Relaxed structures: R-3m CdCN2(11-20) on F-43m YNiBi(110)

3 cells of CdCN2(11-20) on 3 of YNiBi(110), with [2-201] along [001]; the film is strained by +3.0% and −4.7% in the plane and +1.3% along its normal. The learned potential PET-MAD placed the film on the substrate, for up to three pairs of terminations. DFT then relaxed up to 6 Å on each side of the interface, with the rest of the substrate held and the rest of the film rigid, and the same atoms of each slab alone.

The interface (30 Bi, 33 C, 33 Cd, 66 N, 30 Ni and 30 Y atoms), relaxed in r2SCAN+rVV10:
222
Lattice="0 6.4275 0 -13.6348 0 0 0 0 53.76" pbc="T T F"
Bi -11.362 0.04 6.538
Bi -6.817 0.04 6.538
Bi -2.272 0.04 6.538
Y -11.365 3.206 6.709
Y -6.82 3.206 6.709
Y -2.275 3.206 6.709
Ni -9.093 1.529 6.863
Ni -4.548 1.529 6.863
Ni -0.004 1.529 6.863
Bi -9.092 3.231 8.946
Bi -4.548 3.231 8.946
Bi -0.003 3.231 8.946
Ni -11.363 4.821 8.916
Ni -6.818 4.821 8.916
Ni -2.273 4.821 8.916
Y -9.091 6.426 8.926
Y -4.546 6.426 8.926
Y -0.001 6.426 8.926
Bi -11.362 0 11.223
Bi -6.817 0 11.223
Bi -2.272 0 11.223
Ni -9.09 1.607 11.223
Ni -4.545 1.607 11.223
Ni 0 1.607 11.223
Y -11.362 3.214 11.223
Y -6.817 3.214 11.223
Y -2.272 3.214 11.223
Y -9.09 0 13.495
Y -4.545 0 13.495
Y 0 0 13.495
Bi -9.09 3.214 13.495
Bi -4.545 3.214 13.495
Bi 0 3.214 13.495
Ni -11.362 4.821 13.495
Ni -6.817 4.821 13.495
Ni -2.272 4.821 13.495
Bi -11.362 0 15.768
Bi -6.817 0 15.768
Bi -2.272 0 15.768
Ni -9.09 1.607 15.768
Ni -4.545 1.607 15.768
Ni 0 1.607 15.768
Y -11.362 3.214 15.768
Y -6.817 3.214 15.768
Y -2.272 3.214 15.768
Y -9.09 0 18.04
Y -4.545 0 18.04
Y 0 0 18.04
Bi -9.09 3.214 18.04
Bi -4.545 3.214 18.04
Bi 0 3.214 18.04
Ni -11.362 4.821 18.04
Ni -6.817 4.821 18.04
Ni -2.272 4.821 18.04
Bi -11.362 0 20.313
Bi -6.817 0 20.313
Bi -2.272 0 20.313
Ni -9.09 1.607 20.313
Ni -4.545 1.607 20.313
Ni 0 1.607 20.313
Y -11.362 3.214 20.313
Y -6.817 3.214 20.313
Y -2.272 3.214 20.313
Ni -6.824 4.823 22.531
Y -13.619 0.011 22.615
Y -4.543 0.01 22.562
Bi -9.121 3.208 22.589
Bi -4.53 3.225 22.567
Bi 0 3.216 22.607
Ni -11.377 4.816 22.628
Ni -2.263 4.83 22.59
Y -9.118 6.424 22.588
Y -6.815 3.178 24.749
Bi -2.304 0.025 24.827
Bi -6.816 6.418 24.772
Ni -9.111 1.564 24.887
Ni -4.541 1.586 24.864
Ni -0.011 1.609 24.898
Y -11.364 3.227 24.919
Y -2.312 3.242 24.869
Bi -11.357 0.002 24.979
Ni -6.808 4.776 26.816
Bi -8.985 3.132 27.137
Bi -0.091 3.402 27.136
Ni -2.365 4.972 27.076
Y -4.658 0.071 27.2
Bi -4.661 3.246 27.218
Y -8.948 6.364 27.184
Y -0.084 0.197 27.294
Ni -11.294 4.771 27.272
N -2.396 0.222 28.168
N -6.776 6.104 28.439
N -10.423 5.815 28.996
C -11.488 0.009 29.137
C -2.296 1.021 29.104
Cd -7.048 2.003 29.198
Cd -11.618 3.08 29.221
N -12.493 0.707 29.311
C -6.909 5.174 29.271
Cd -2.357 3.994 29.357
N -2.148 1.836 30.002
N -7.08 4.315 30.118
C -4.845 0.235 31.016
N -8.564 1.161 30.971
N -5.52 1.272 30.985
C -9.345 2.105 31.011
N -10.103 3.076 31.014
N -1.074 5.203 31.023
Cd -9.23 5.279 31.027
N -13.057 3.386 31.101
C -0.229 4.309 31.094
N -4.201 5.623 31.077
Cd -0.306 1.111 31.156
Cd -4.974 3.485 31.155
N -10.843 5.492 32.745
C -11.603 0.024 32.786
N -12.362 0.99 32.837
Cd -7.071 1.134 32.831
N -3.302 3.23 32.778
Cd -2.576 5.468 32.823
C -2.586 2.237 32.868
Cd -11.595 3.247 32.876
N -7.811 5.373 32.915
N -1.867 1.251 32.971
N -6.425 3.359 32.995
C -7.116 4.367 32.969
C -4.806 0.064 34.639
N -5.507 1.067 34.638
Cd -0.263 1.135 34.639
N -8.651 1.203 34.641
C -9.351 2.206 34.639
N -10.052 3.21 34.638
N -13.196 3.346 34.641
Cd -4.808 3.277 34.639
C -0.261 4.349 34.639
Cd -9.352 5.42 34.639
N -0.963 5.352 34.638
N -4.106 5.488 34.641
C -11.623 0.064 36.429
N -12.325 1.067 36.428
Cd -7.08 1.135 36.429
N -1.834 1.203 36.431
C -2.534 2.206 36.429
N -3.235 3.21 36.428
Cd -11.625 3.277 36.429
N -6.378 3.346 36.431
C -7.079 4.349 36.429
N -7.78 5.352 36.428
Cd -2.535 5.42 36.429
N -10.923 5.488 36.431
C -4.806 0.064 38.218
N -5.507 1.067 38.217
Cd -0.263 1.135 38.219
N -8.651 1.203 38.221
C -9.351 2.206 38.218
N -10.052 3.21 38.217
N -13.196 3.346 38.221
Cd -4.808 3.277 38.219
C -0.261 4.349 38.218
Cd -9.352 5.42 38.219
N -0.963 5.352 38.217
N -4.106 5.488 38.221
C -11.623 0.064 40.008
N -12.325 1.067 40.007
Cd -7.08 1.135 40.009
N -1.834 1.203 40.011
C -2.534 2.206 40.008
N -3.235 3.21 40.007
Cd -11.625 3.277 40.009
N -6.378 3.346 40.011
C -7.079 4.349 40.008
N -7.78 5.352 40.007
Cd -2.535 5.42 40.009
N -10.923 5.488 40.011
C -4.806 0.064 41.798
N -5.507 1.067 41.797
Cd -0.263 1.135 41.799
N -8.651 1.203 41.801
C -9.351 2.206 41.798
N -10.052 3.21 41.797
N -13.196 3.346 41.801
Cd -4.808 3.277 41.799
C -0.261 4.349 41.798
Cd -9.352 5.42 41.799
N -0.963 5.352 41.797
N -4.106 5.488 41.801
Cd -7.079 1.132 43.529
Cd -11.623 3.275 43.529
Cd -2.534 5.417 43.529
C -11.621 0.062 43.598
N -12.348 1.049 43.595
N -1.806 1.217 43.607
C -2.532 2.204 43.598
N -3.259 3.192 43.595
N -6.351 3.359 43.607
C -7.077 4.347 43.598
N -7.804 5.334 43.595
N -10.896 5.502 43.607
C -4.804 0.06 45.303
N -5.464 1.087 45.283
N -8.688 1.175 45.295
C -9.349 2.202 45.303
N -10.009 3.229 45.283
N -13.233 3.318 45.295
C -0.259 4.345 45.303
N -0.919 5.372 45.283
N -4.144 5.46 45.295
Cd -0.256 1.129 45.496
Cd -4.801 3.271 45.496
Cd -9.345 5.414 45.496
Cd -7.074 1.131 46.932
Cd -11.619 3.273 46.932
Cd -2.53 5.416 46.932
N -12.151 1.159 47.136
N -3.062 3.302 47.136
N -7.606 5.444 47.136
C -11.613 0.055 47.17
N -1.985 1.092 47.162
C -2.523 2.198 47.17
N -6.53 3.235 47.162
C -7.068 4.34 47.17
N -11.075 5.377 47.162

The strained slab of R-3m CdCN2(11-20) alone (33 C, 33 Cd and 66 N atoms), relaxed in r2SCAN+rVV10:
132
Lattice="0 6.4275 0 -13.6348 0 0 0 0 32" pbc="T T F"
C -11.682 0.072 7.077
N -2.059 1.108 7.112
N -12.215 1.179 7.112
C -2.592 2.215 7.077
N -6.604 3.25 7.112
N -3.125 3.322 7.112
C -7.137 4.357 7.077
N -11.149 5.393 7.112
N -7.67 5.465 7.112
Cd -7.137 1.144 7.243
Cd -11.682 3.286 7.244
Cd -2.592 5.428 7.243
Cd -0.32 1.144 8.767
Cd -4.865 3.286 8.767
Cd -9.41 5.429 8.767
C -4.864 0.072 8.911
N -5.555 1.081 8.912
N -8.718 1.206 8.912
C -9.409 2.215 8.911
N -10.1 3.224 8.912
N -13.263 3.349 8.912
C -0.319 4.357 8.911
N -1.01 5.366 8.912
N -4.173 5.491 8.912
C -11.683 0.072 10.629
N -12.414 1.058 10.626
N -1.862 1.229 10.626
C -2.593 2.215 10.629
N -3.324 3.201 10.626
N -6.407 3.371 10.626
C -7.138 4.357 10.629
N -7.869 5.343 10.626
N -10.952 5.514 10.626
Cd -7.137 1.143 10.684
Cd -11.682 3.285 10.684
Cd -2.592 5.428 10.684
C -4.864 0.071 12.42
N -5.565 1.075 12.419
Cd -0.32 1.142 12.42
N -8.709 1.211 12.422
C -9.409 2.214 12.42
N -10.11 3.217 12.419
Cd -4.865 3.285 12.42
N -13.254 3.353 12.422
C -0.319 4.356 12.42
Cd -9.41 5.427 12.42
N -1.02 5.36 12.419
N -4.164 5.496 12.422
C -11.681 0.071 14.21
N -12.383 1.075 14.209
Cd -7.138 1.142 14.21
N -1.891 1.211 14.212
C -2.591 2.214 14.21
N -3.293 3.217 14.209
Cd -11.683 3.285 14.21
N -6.436 3.353 14.212
C -7.136 4.356 14.21
N -7.838 5.36 14.209
Cd -2.593 5.427 14.21
N -10.981 5.496 14.212
C -4.864 0.071 16
N -5.565 1.075 15.999
Cd -0.32 1.142 16
N -8.709 1.211 16.002
C -9.409 2.214 16
N -10.11 3.217 15.999
Cd -4.865 3.285 16
N -13.254 3.353 16.002
C -0.319 4.356 16
Cd -9.41 5.427 16
N -1.02 5.36 15.999
N -4.164 5.496 16.002
C -11.681 0.071 17.79
N -12.383 1.075 17.788
Cd -7.138 1.142 17.79
N -1.891 1.211 17.792
C -2.591 2.214 17.79
N -3.293 3.217 17.788
Cd -11.683 3.285 17.79
N -6.436 3.353 17.792
C -7.136 4.356 17.79
N -7.838 5.36 17.788
Cd -2.593 5.427 17.79
N -10.981 5.496 17.792
C -4.864 0.071 19.579
N -5.565 1.075 19.578
Cd -0.32 1.142 19.58
N -8.709 1.211 19.582
C -9.409 2.214 19.579
N -10.11 3.217 19.578
Cd -4.865 3.285 19.58
N -13.254 3.353 19.582
C -0.319 4.356 19.579
Cd -9.41 5.427 19.58
N -1.02 5.36 19.578
N -4.164 5.496 19.582
Cd -7.136 1.14 21.31
Cd -11.681 3.282 21.31
Cd -2.591 5.425 21.31
C -11.679 0.069 21.379
N -12.406 1.057 21.376
N -1.864 1.224 21.388
C -2.589 2.212 21.379
N -3.316 3.199 21.376
N -6.409 3.367 21.388
C -7.134 4.354 21.379
N -7.861 5.342 21.376
N -10.954 5.509 21.388
C -4.861 0.067 23.084
N -5.522 1.094 23.064
N -8.746 1.183 23.076
C -9.406 2.21 23.084
N -10.067 3.237 23.064
N -13.291 3.325 23.076
C -0.316 4.352 23.084
N -0.977 5.379 23.064
N -4.201 5.468 23.076
Cd -0.313 1.136 23.277
Cd -4.858 3.279 23.277
Cd -9.403 5.421 23.277
Cd -7.132 1.138 24.714
Cd -11.677 3.281 24.714
Cd -2.587 5.423 24.714
N -2.043 1.099 24.944
N -12.209 1.167 24.918
N -6.588 3.242 24.944
N -3.119 3.309 24.918
N -11.133 5.384 24.944
N -7.664 5.452 24.918
C -11.67 0.063 24.952
C -2.58 2.205 24.952
C -7.125 4.348 24.952
